Relaxed surfaces of Ca8Ga12O27 (Amm2)

Miller indices refer to the conventional cell with roughly a = 12.9 Å, b = 12.8 Å, c = 9.0 Å. A slab's termination, or an adsorbate's site, needn't be the most stable one. Unless it was free, the lattice is the bulk crystal's, which may come from another functional.

A (120) slab (16 Ca, 24 Ga and 54 O atoms), relaxed in r2SCAN with the first 38 atoms held:
94
Lattice="9.0345 0 0 -4.5172 14.3609 0 0 0 26.3023" pbc="T T F"
Ga 4.509 12.343 11.018
O 8.119 1.684 11.077
Ca 5.867 1.843 11.156
O 3.228 8.701 11.287
Ca -1.428 6.739 11.399
O 5.372 6.682 11.515
Ga 2.262 10.203 11.72
Ga -2.256 10.187 11.752
O -3.611 13.693 11.857
Ca -1.37 13.616 12.011
Ca 1.452 3.953 12.201
O 3.271 11.667 12.19
Ga -0.008 0.816 12.422
O 3.642 4.29 12.368
Ga 4.512 8.034 12.423
O -1.247 11.447 12.632
O -0.349 5.202 12.82
O 5.73 9.3 12.974
O 1.281 1.946 13.08
O 1.281 9.797 13.222
O 5.73 2.442 13.329
O -0.349 6.54 13.482
O 7.788 0.295 13.67
Ga 4.512 3.708 13.88
O 3.642 7.452 13.934
Ga -0.008 10.926 13.88
O 3.271 0.075 14.113
Ca 1.452 7.789 14.101
Ca 3.147 12.487 14.291
O 0.906 12.41 14.445
Ga 2.262 1.539 14.582
Ga 6.779 1.555 14.55
O 5.372 5.061 14.787
Ca -1.428 5.003 14.904
O 3.228 3.041 15.015
Ca 5.867 9.899 15.146
O -0.915 10.058 15.225
Ga -0.008 13.76 15.284
O 1.424 5.296 7.584
O -2.691 13.067 7.858
O 4.751 9.212 8.165
Ca -2.726 10.849 8.304
O 7.567 2.848 8.45
O 3.422 2.881 8.543
Ga 0.323 6.337 8.453
O -0.529 10.883 8.455
Ca 3.13 0.759 8.563
Ga -4.123 13.76 8.589
O 0.911 1.094 8.812
Ga 2.378 4.293 8.822
O 0.852 7.979 8.931
Ga 6.967 4.345 9.125
O -1.325 5.984 9.134
Ca 3.224 7.959 9.174
Ca 1.037 12.487 9.315
Ga -0.005 9.534 9.539
O 3.569 12.95 9.467
Ga -0.086 2.384 9.576
O 3.251 5.687 9.738
O 0.961 3.828 10.036
O 1.382 10.556 10.221
O -0.006 14.333 10.258
O 5.835 4.063 10.467
O -3.206 11.18 10.514
O -1.213 8.952 10.831
Ga 4.466 5.186 10.997
Ga 4.466 6.557 15.306
O 7.821 2.79 15.471
O 5.828 0.562 15.788
O 5.835 7.679 15.835
O 4.511 11.77 16.045
O 1.382 1.186 16.082
O 0.961 7.915 16.266
O 3.251 6.055 16.564
Ga -0.086 9.359 16.726
Ga -0.005 2.208 16.763
O -0.948 13.153 16.835
Ca -3.481 13.616 16.987
Ca 3.224 3.783 17.128
O -1.325 5.758 17.168
Ga -2.067 7.397 17.178
O 0.852 3.763 17.372
Ga 2.378 7.45 17.48
O 0.911 10.648 17.491
Ca 3.13 10.983 17.74
Ga 0.394 12.343 17.713
O 8.506 0.859 17.847
Ga 0.323 5.405 17.849
O 3.422 8.861 17.759
O -1.467 8.894 17.853
Ca 6.308 0.893 17.998
O 4.751 2.53 18.137
O 1.826 13.036 18.444
O 1.424 6.446 18.718

A (011) slab (16 Ca, 24 Ga and 54 O atoms), relaxed in r2SCAN with the first 43 atoms held:
94
Lattice="7.8132 0 0 0 12.8684 0 0 0 29.7629" pbc="T T F"
Ga 1.335 1.615 11.983
Ga 1.335 11.253 11.983
O 7.329 1.765 12.206
O 7.329 11.104 12.206
O 2.006 0 12.561
O 2.095 2.994 12.937
Ga 3.916 3.246 12.932
O 0.021 6.434 12.919
Ca 5.48 6.434 12.909
Ga 3.916 9.622 12.932
O 2.095 9.874 12.937
O 4.702 1.709 13.56
O 4.702 11.16 13.56
Ga 6.516 1.615 13.848
Ga 6.516 11.253 13.848
O 4.312 4.766 13.888
O 4.312 8.102 13.888
Ca 0.802 4.495 14.021
Ca 0.802 8.374 14.021
Ca 3.404 0 14.31
O 6.839 0 14.673
O 7.164 2.994 14.881
O 7.164 9.874 14.881
Ga 3.927 4.853 15.679
Ga 3.927 8.015 15.679
O 2.104 4.672 15.859
O 2.104 8.196 15.859
O 2.431 0.746 16.32
O 4.58 6.434 16.337
O 2.431 12.122 16.32
Ca 0.212 0 16.571
Ga 6.556 3.246 16.598
Ga 6.556 9.622 16.598
O 4.744 3.549 16.68
O 4.744 9.319 16.68
O 7.327 4.766 17.289
O 7.327 8.102 17.289
O 6.888 1.709 17.548
Ga 1.331 4.853 17.519
Ga 1.331 8.015 17.519
O 6.888 11.16 17.548
Ca 3.473 2.14 17.79
Ca 3.473 10.728 17.79
O 2.688 2.172 7.968
O 4.825 4.996 8.614
O 4.683 8.22 8.599
Ga 6.554 4.858 8.745
O 7.47 3.378 8.864
Ga 6.386 7.968 8.863
Ga 1.519 2.974 9.011
Ca 2.954 0.368 9.129
O 7.33 6.479 9.181
O 7.245 9.529 9.154
O 5.303 12.867 9.221
Ga 1.154 9.64 9.607
O 1.993 8.129 9.93
O 2.067 4.5 9.95
Ga 3.867 4.739 10.139
O 1.759 11.203 10.138
O 1.276 1.523 10.187
Ga 3.821 7.986 10.191
Ca 6.196 1.894 10.293
Ca 5.804 11.076 10.503
O 4.714 0.166 10.61
Ca 1.148 6.254 10.873
O 3.913 6.392 11.104
O 4.714 3.546 11.257
O 4.591 9.283 11.251
Ca 5.992 6.445 17.97
O 1.661 6.423 18.433
O 1.964 3.456 18.473
O 1.946 9.308 18.666
Ga 6.43 11.44 19.318
Ga 6.782 1.787 19.397
O 4.952 1.787 19.64
O 4.524 11.665 19.6
O 7.282 0.069 19.971
O 5.602 6.428 20.162
Ga 0.943 9.351 20.247
O 6.996 9.996 20.249
Ga 1.725 3.187 20.28
O 2.386 1.429 20.436
O 7.662 3.037 20.401
Ca 2.984 6.746 20.465
Ga 4.064 0.564 20.591
Ca 7.725 5.491 20.563
O 0.693 7.682 20.968
O 1.795 10.781 21.028
O 2.014 4.79 21.07
Ca 6.119 8.239 21.241
Ga 3.636 10.696 21.213
O 4.064 8.977 21.335
Ca 1.131 12.794 21.441
O 3.754 12.375 22.034

A (010) slab (32 Ca, 48 Ga and 108 O atoms), relaxed in r2SCAN:
188
Lattice="12.8684 0 0 0 18.0689 0 0 0 27.77" pbc="T T F"
O 2.428 14.266 7.387
O 10.44 14.266 7.387
Ca 2.241 16.355 7.422
Ca 10.627 16.355 7.422
Ca 4.414 12.387 7.576
Ca 8.454 12.387 7.576
O 4.467 10.3 7.684
O 8.401 10.3 7.684
O 0.733 17.866 7.715
O 12.135 17.866 7.715
O 6.434 13.31 7.929
Ga 1.687 13.604 8.893
Ga 11.181 13.604 8.893
O 0 3.603 9.024
O 0 12.852 8.961
O 2.934 3.128 9.109
O 9.935 3.128 9.109
O 4.021 7.552 9.074
O 8.847 7.552 9.074
Ga 4.727 9.282 9.081
Ga 8.141 9.282 9.081
O 6.434 17.11 9.068
O 3.5 16.806 9.175
O 9.368 16.806 9.175
Ca 0 1.205 9.318
O 2.862 12.273 9.296
O 10.007 12.273 9.296
Ga 1.64 4.287 9.388
Ga 11.228 4.287 9.388
Ca 6.434 14.683 9.506
Ca 6.434 6.617 9.581
Ga 4.872 17.803 9.595
Ga 7.997 17.803 9.595
O 6.434 8.788 9.71
Ca 0 10.808 9.713
O 1.7 5.779 10.324
O 11.168 5.779 10.324
O 1.61 14.88 10.287
O 11.258 14.88 10.287
O 4.831 1.207 10.539
O 8.037 1.207 10.539
Ga 3.322 6.785 10.533
Ga 9.546 6.785 10.533
Ga 3.256 2.216 10.66
Ga 9.612 2.216 10.66
Ga 3.124 15.741 10.731
Ga 9.744 15.741 10.731
O 4.406 10.099 10.791
O 8.462 10.099 10.791
Ga 3.166 11.389 10.834
Ga 9.702 11.389 10.834
O 1.696 1.279 10.933
O 11.172 1.279 10.933
O 4.803 5.741 10.939
O 8.066 5.741 10.939
O 4.747 14.957 10.997
O 8.121 14.957 10.997
O 1.534 10.576 11.262
O 11.334 10.576 11.262
Ca 6.434 10.17 11.776
O 6.434 12.689 11.932
Ca 0 14.946 11.904
Ca 0 6.094 11.959
Ca 6.434 1.556 12.13
O 2.846 7.659 12.075
O 10.023 7.659 12.075
O 0 17.207 12.126
O 3.606 3.191 12.167
O 9.262 3.191 12.167
O 0 8.265 12.171
O 2.983 16.894 12.166
O 9.885 16.894 12.166
Ga 1.594 0.036 12.287
Ga 11.274 0.036 12.287
Ga 4.836 4.588 12.315
Ga 8.032 4.588 12.315
Ga 1.667 9.04 12.264
Ga 11.202 9.04 12.264
O 3.445 12.536 12.256
O 9.424 12.536 12.256
Ga 4.893 13.626 12.301
Ga 7.975 13.626 12.301
O 6.434 3.697 12.367
O 6.434 0.076 13.885
O 1.793 0.935 13.885
O 11.075 0.935 13.885
Ca 2.215 3.152 13.885
Ca 10.653 3.152 13.885
O 0.747 4.918 13.885
O 12.122 4.918 13.885
O 4.426 5.451 13.885
O 8.443 5.451 13.885
Ca 4.318 7.802 13.885
Ca 8.551 7.802 13.885
O 6.434 8.921 13.885
O 2.2 9.727 13.885
O 10.668 9.727 13.885
Ca 2.084 11.998 13.885
Ca 10.785 11.998 13.885
O 0.749 13.89 13.885
O 12.12 13.89 13.885
O 4.882 14.559 13.885
O 7.987 14.559 13.885
Ca 4.491 16.737 13.885
Ca 8.378 16.737 13.885
O 6.434 3.697 15.403
Ga 1.594 0.036 15.483
Ga 11.274 0.036 15.483
Ga 4.836 4.588 15.455
Ga 8.032 4.588 15.455
Ga 1.667 9.04 15.505
Ga 11.202 9.04 15.505
O 3.445 12.536 15.514
O 9.424 12.536 15.514
Ga 4.893 13.626 15.469
Ga 7.975 13.626 15.469
Ca 6.434 1.556 15.64
O 3.606 3.191 15.603
O 9.262 3.191 15.603
O 0 8.265 15.599
O 2.983 16.894 15.604
O 9.885 16.894 15.604
O 0 17.207 15.644
O 2.846 7.659 15.695
O 10.023 7.659 15.695
Ca 0 6.094 15.811
O 6.434 12.689 15.838
Ca 0 14.946 15.866
Ca 6.434 10.17 15.994
O 1.534 10.576 16.508
O 11.334 10.576 16.508
O 1.696 1.279 16.837
O 11.172 1.279 16.837
O 4.803 5.741 16.831
O 8.066 5.741 16.831
O 4.747 14.957 16.773
O 8.121 14.957 16.773
Ga 3.166 11.389 16.936
Ga 9.702 11.389 16.936
O 4.406 10.099 16.979
O 8.462 10.099 16.979
Ga 3.124 15.741 17.039
Ga 9.744 15.741 17.039
Ga 3.256 2.216 17.11
Ga 9.612 2.216 17.11
O 4.831 1.207 17.231
O 8.037 1.207 17.231
Ga 3.322 6.785 17.236
Ga 9.546 6.785 17.236
O 1.7 5.779 17.446
O 11.168 5.779 17.446
O 1.61 14.88 17.483
O 11.258 14.88 17.483
O 6.434 8.788 18.06
Ca 0 10.808 18.057
Ca 6.434 6.617 18.189
Ga 4.872 17.803 18.175
Ga 7.997 17.803 18.175
Ca 6.434 14.683 18.264
Ga 1.64 4.287 18.382
Ga 11.228 4.287 18.382
Ca 0 1.205 18.452
O 2.862 12.273 18.474
O 10.007 12.273 18.474
O 3.5 16.806 18.595
O 9.368 16.806 18.595
O 2.934 3.128 18.661
O 9.935 3.128 18.661
O 0 3.603 18.746
O 4.021 7.552 18.696
O 8.847 7.552 18.696
Ga 4.727 9.282 18.689
Ga 8.141 9.282 18.689
O 6.434 17.11 18.702
O 0 12.852 18.809
Ga 1.687 13.604 18.877
Ga 11.181 13.604 18.877
O 6.434 13.31 19.841
O 4.467 10.3 20.086
O 8.401 10.3 20.086
O 0.733 17.866 20.055
O 12.135 17.866 20.055
Ca 4.414 12.387 20.194
Ca 8.454 12.387 20.194
Ca 2.241 16.355 20.348
Ca 10.627 16.355 20.348
O 2.428 14.266 20.383
O 10.44 14.266 20.383
